Relaxed structures from a DFT study of O3 adsorbed on β-Si3N4(0001) with 6.0 NH2 and 6.0 NH per nm²

They can include metastable forms and reference structures, such as a clean host or a free molecule. Learned potentials proposed many of the starting structures, and made any amorphous part.

A slab (H45N69O3Si45), relaxed in r2SCAN+rVV10 with the first 60 atoms held:
162
Lattice="13.1581 0 0 -6.5791 11.3953 0 0 0 26" pbc="T T F"
H 10.907 0.976 5
H 6.859 1.361 5
H 1.971 1.461 5
H 4.328 4.775 5
H 0.28 5.159 5
H 8.55 5.26 5
H -2.251 8.573 5
H 6.859 8.957 5
H 1.971 9.058 5
H 4.546 1.866 5.36
H -0.657 2.727 5.36
H 9.268 3.005 5.359
H -2.033 5.664 5.36
H 5.922 6.525 5.36
H 2.689 6.803 5.359
H 4.546 9.463 5.36
H -0.657 10.323 5.36
H -3.89 10.602 5.359
N 8.772 0 6.197
Si 10.487 0.212 6.197
Si 7.731 1.379 6.197
Si 1.52 2.207 6.197
N -0.203 2.392 6.197
N 4.609 2.426 6.197
N 8.752 2.779 6.197
N 2.193 3.798 6.197
Si 3.908 4.011 6.197
Si 1.152 5.177 6.197
Si 8.099 6.006 6.197
N -1.97 6.225 6.197
N 6.376 6.191 6.197
N 2.173 6.577 6.197
N -4.386 7.597 6.197
Si -2.672 7.809 6.197
Si 7.731 8.975 6.197
Si 1.52 9.804 6.197
N -0.203 9.989 6.197
N 4.609 10.023 6.197
N -4.406 10.375 6.197
N 4.386 0 7.649
N 10.985 1.02 7.649
N 1.97 1.372 7.649
N 6.782 1.406 7.649
Si 5.059 1.591 7.649
Si -1.152 2.42 7.649
Si 9.251 3.586 7.649
N -2.193 3.799 7.649
N 4.406 4.818 7.649
N 0.203 5.205 7.649
N 8.549 5.171 7.649
Si -1.52 5.389 7.649
Si 5.427 6.218 7.649
Si 2.672 7.384 7.649
N 4.386 7.597 7.649
N -2.173 8.617 7.649
N 1.97 8.969 7.649
N 6.782 9.003 7.649
Si 5.059 9.188 7.649
Si -1.152 10.017 7.649
Si -3.908 11.183 7.649
Si 10.492 0.2 9.106
Si 7.739 1.387 9.106
Si 1.506 2.208 9.108
N -0.22 2.39 9.093
N 4.618 2.414 9.095
N 8.759 2.792 9.093
N 2.191 3.798 9.121
Si 3.911 3.999 9.104
Si 1.158 5.187 9.106
Si 8.087 6.008 9.107
N -1.961 6.211 9.094
N 6.361 6.19 9.092
N 2.178 6.591 9.092
N -4.385 7.598 9.125
Si -2.665 7.798 9.107
Si 7.739 8.987 9.106
Si 1.506 9.805 9.105
N -0.22 9.987 9.094
N 4.619 10.01 9.093
N -4.399 10.391 9.095
N 2.194 11.394 9.122
N 4.402 4.808 10.547
N 4.387 0.003 10.648
N 10.989 1.003 10.555
N 1.955 1.38 10.556
N 6.797 1.41 10.553
Si 5.08 1.591 10.564
Si -1.161 2.405 10.562
Si 9.244 3.601 10.562
N 10.965 3.796 10.647
N 0.215 5.216 10.555
N 8.535 5.177 10.555
Si -1.504 5.383 10.562
Si 5.414 6.206 10.557
Si 2.665 7.4 10.56
N 4.384 7.598 10.643
N -2.168 8.599 10.557
N 1.952 8.973 10.554
N 6.795 9.013 10.555
Si 5.076 9.184 10.56
Si -1.164 10.006 10.562
Si -3.913 11.203 10.563
N -0.149 2.408 11.935
N 4.591 2.476 11.935
N 8.738 2.728 11.936
N 6.421 6.209 11.931
N -2.016 6.251 11.939
N 2.166 6.526 11.936
N -0.157 10.012 11.939
N 4.566 10.053 11.936
N -4.413 10.32 11.934
Si 10.476 0.23 12.024
Si 7.716 1.362 12.03
Si 1.548 2.205 12.035
Si 3.904 4.035 12.021
Si 1.144 5.156 12.023
Si 8.113 6.001 12.028
Si -2.684 7.824 12.026
Si 7.721 8.955 12.025
Si 1.539 9.805 12.022
N 2.198 3.799 12.165
N 8.771 7.592 12.176
N 2.193 11.394 12.169
H 9.467 2.724 12.647
H -0.501 3.059 12.636
H -2.42 5.619 12.63
H 2.919 6.486 12.624
H 6.061 6.844 12.641
H 4.164 9.422 12.628
H -3.675 10.304 12.636
H -0.495 10.691 12.622
H 4.285 1.86 12.684
N 10.912 1.128 13.428
N 6.73 1.256 13.435
N 2.095 1.391 13.437
N 4.307 4.968 13.418
N 0.148 5.077 13.428
N 8.665 5.174 13.438
N -2.248 8.725 13.429
N 6.723 8.883 13.429
N 2.105 8.977 13.426
H 1.796 0.454 13.65
H 11.89 1.314 13.598
H 8.277 4.257 13.614
H 5.286 5.081 13.639
H -0.509 5.824 13.597
H 1.79 8.031 13.58
H -1.273 8.936 13.578
H 6.071 9.636 13.59
H 6.137 2.031 13.702
H 3.804 4.651 14.237
H 7.229 0.926 14.251
H 10.431 0.866 14.277
H 2.331 1.929 14.256
H 0.621 4.793 14.274
H 8.614 5.732 14.28
H -2.701 8.433 14.284
H 7.198 8.615 14.28
H 2.08 9.519 14.279
O 4.472 2.657 15.34
O 6.356 3.778 15.45
O 5.263 3.416 16.034
